Relaxed structures from a DFT study of these cases:
- bulk polar (Pca21) HfO2; stress-free
- bulk fcc Cu; stress-free
- a shorted capacitor of polar (Pca21) HfO2 (001) between Cu(111) electrodes; 8 cation planes thick, fcc Cu strained to fit the film, abrupt single-domain model

They can include metastable forms, forms that only their symmetry keeps from distorting, and reference structures, such as a clean host or a free molecule. Many lattices were held, and may come from another functional. Learned potentials proposed many of the starting structures, and made any amorphous part.

A periodic stack of film and electrode (75 Cu, 48 Hf and 96 O atoms), relaxed in r2SCAN+rVV10 with its third lattice vector free:
219
Lattice="5.2214 5.0118 0 -5.2214 10.0236 0 0.5884 0.3326 31.2112" pbc="T T T"
Hf 2.537 7.694 0.022
Hf -0.04 9.878 0.038
O 0.806 1.576 0.506
O 3.445 5.985 0.643
O 0.798 6.623 0.631
O 0.861 11.597 0.642
O -1.751 11.007 0.718
O 1.434 3.98 1.025
O -1.845 6.043 0.991
O -1.204 3.637 1.246
O -1.142 8.569 1.224
O -3.75 9.016 1.199
O -1.14 13.565 1.189
O 1.455 8.97 1.299
Hf 0.229 2.567 2.405
Hf 2.837 4.932 2.42
Hf 0.218 7.545 2.519
Hf -2.362 9.929 2.504
Hf 0.269 12.573 2.465
Hf -2.389 4.898 2.63
O 4.607 5.879 3.11
O -3.244 11.641 3.102
O 1.991 6.607 3.158
O -0.611 10.894 3.187
O -0.611 5.87 3.262
O -3.272 6.597 3.256
O 1.279 3.944 3.653
O -1.327 8.535 3.741
O -3.924 8.956 3.724
O -1.327 13.569 3.691
O -1.302 3.483 3.762
O 1.268 8.916 3.785
Hf 2.502 2.572 4.967
Hf -0.096 4.868 5.032
Hf 5.106 4.892 4.984
Hf -2.726 7.581 5.038
Hf 2.497 7.566 5.038
Hf -0.115 9.91 5.035
O 0.738 1.601 5.641
O -1.871 5.846 5.678
O 3.355 5.851 5.661
O 0.75 6.591 5.7
O -1.889 10.874 5.651
O 0.74 11.616 5.707
O 1.452 3.925 6.23
O -1.172 13.533 6.236
O -1.177 3.509 6.276
O -1.172 8.531 6.27
O 1.437 8.947 6.281
O -3.793 8.962 6.258
Hf 0.239 2.553 7.521
Hf 2.849 4.886 7.519
Hf 0.24 7.576 7.542
Hf -2.379 9.902 7.531
Hf 2.845 9.904 7.541
Hf 0.232 12.593 7.533
O 4.613 5.847 8.167
O -0.61 5.852 8.182
O -3.22 6.621 8.183
O 2.007 6.612 8.182
O -0.615 10.865 8.175
O -3.221 11.625 8.174
O -1.308 3.51 8.786
O 1.299 3.942 8.764
O -1.312 8.528 8.787
O -3.92 8.958 8.781
O 1.3 8.953 8.793
O -1.314 13.54 8.774
Hf 2.493 2.565 10.039
Hf -0.116 4.89 10.039
Hf 5.107 4.888 10.044
Hf -0.118 9.903 10.05
Hf -2.727 7.582 10.051
Hf 2.495 7.582 10.05
O 0.712 1.622 10.661
O -1.889 5.839 10.668
O 3.331 5.84 10.67
O 0.72 6.63 10.673
O -1.895 10.854 10.669
O 0.715 11.647 10.665
O -1.188 3.514 11.306
O 1.422 3.948 11.295
O -1.187 8.522 11.307
O -3.798 8.969 11.301
O 1.425 8.964 11.311
O -1.187 13.532 11.299
Hf 0.237 2.564 12.543
Hf 2.844 4.895 12.538
Hf 0.243 12.578 12.548
Hf 0.242 7.578 12.556
Hf -2.363 9.913 12.558
Hf 2.858 9.917 12.554
O -0.56 5.805 13.132
O 4.645 5.804 13.122
O -3.158 6.687 13.088
O 2.05 6.671 13.121
O -0.561 10.81 13.107
O -3.188 11.689 13.108
O -1.279 3.492 13.835
O 1.315 3.965 13.836
O -1.275 8.507 13.834
O -3.895 8.982 13.82
O 1.322 8.99 13.843
O -1.305 13.518 13.824
Hf 2.458 2.561 15.034
Hf 5.079 4.87 15.013
Hf -2.741 7.584 15.024
Hf 2.481 7.596 15.025
Hf -0.142 4.879 15.064
Hf -0.142 9.911 15.067
O -2.017 5.721 15.427
O -2.033 10.724 15.378
O 0.607 11.782 15.362
O 0.602 1.691 15.47
O 3.24 5.766 15.5
O 0.639 6.713 15.456
O -1.278 3.432 16.409
O 1.344 3.974 16.379
O -1.276 8.442 16.365
O -3.893 9.026 16.382
O 1.365 8.964 16.396
O -1.266 13.498 16.37
Hf 0.244 2.439 17.426
Hf 2.832 4.979 17.419
Hf 0.216 7.46 17.407
Hf -2.364 9.998 17.387
Hf 2.836 10.011 17.413
O -0.442 10.617 17.424
Hf 0.223 12.465 17.361
O -0.47 5.601 17.584
O -3.089 6.848 17.606
O -3.065 11.819 17.636
O 4.688 5.669 17.807
O 2.07 6.77 17.794
Cu -0.038 4.757 19.602
Cu -3.2 7.711 19.721
Cu 4.213 5.761 19.93
Cu 1.741 6.439 19.873
Cu 3.473 8.138 19.931
Cu -2.18 11.763 19.936
Cu 2.403 4.089 20.04
Cu 0.968 8.75 19.977
Cu -1.462 9.361 20.002
Cu -3.846 10.031 20.034
Cu 0.246 11.061 20.008
Cu -0.418 13.402 19.986
Cu -0.762 7.083 20.063
Cu 2.695 10.383 20.14
Cu 0.643 2.494 20.158
Cu 2.772 5.494 22.024
Cu 0.367 6.119 21.974
Cu 2.085 7.816 22.029
Cu 0.668 12.477 22.036
Cu -1.361 4.468 22.064
Cu 5.174 4.801 22.087
Cu -2.149 6.806 22.07
Cu 4.484 7.134 22.102
Cu -0.38 8.465 22.122
Cu -2.825 9.122 22.086
Cu 1.319 10.14 22.126
Cu -1.099 10.806 22.081
Cu -3.51 11.475 22.106
Cu -1.776 13.143 22.131
Cu 1.043 3.812 22.161
Cu -1.043 5.875 24.098
Cu 0.703 7.523 24.126
Cu -1.776 8.192 24.148
Cu 2.431 9.21 24.119
Cu 1.002 13.878 24.146
Cu 0.317 1.19 24.19
Cu -0.358 3.517 24.173
Cu 3.789 4.534 24.188
Cu 1.397 5.203 24.169
Cu 3.11 6.866 24.183
Cu -0.035 9.872 24.216
Cu -2.466 10.541 24.185
Cu 1.694 11.54 24.182
Cu -0.712 12.197 24.207
Cu 2.073 2.839 24.255
Cu 0.014 4.926 26.205
Cu -0.679 7.268 26.189
Cu -3.169 7.924 26.242
Cu 3.477 8.267 26.235
Cu 1.057 8.921 26.216
Cu -1.43 9.593 26.247
Cu -3.859 10.276 26.236
Cu 2.792 10.597 26.196
Cu 0.673 2.59 26.32
Cu 2.429 4.248 26.332
Cu 4.148 5.938 26.295
Cu 1.76 6.584 26.309
Cu -0.363 13.607 26.259
Cu 0.32 11.265 26.387
Cu -2.085 11.911 26.356
Cu -1.357 4.646 28.216
Cu -2.067 6.97 28.2
Cu -0.354 8.68 28.216
Cu 5.188 5.023 28.272
Cu 0.398 6.335 28.298
Cu 2.105 7.975 28.345
Cu -2.837 9.369 28.252
Cu 1.432 10.32 28.319
Cu 1.723 1.667 28.422
Cu 3.488 3.258 28.361
Cu 1.068 3.989 28.426
Cu 4.529 7.319 28.431
Cu 0.726 12.62 28.47
Cu 2.764 5.667 28.577
Cu -1.066 10.991 28.603
O -0.88 6.704 29.838
O -0.584 3.853 29.963
O 4.104 4.316 29.964
O -3.642 8.817 29.98
O 1.859 9.208 29.987
O -0.942 9.446 29.983
Hf -2.035 8.004 31.13
Hf 3.15 2.921 31.2
Hf 0.195 5.452 31.171
Hf 0.496 15.184 31.159
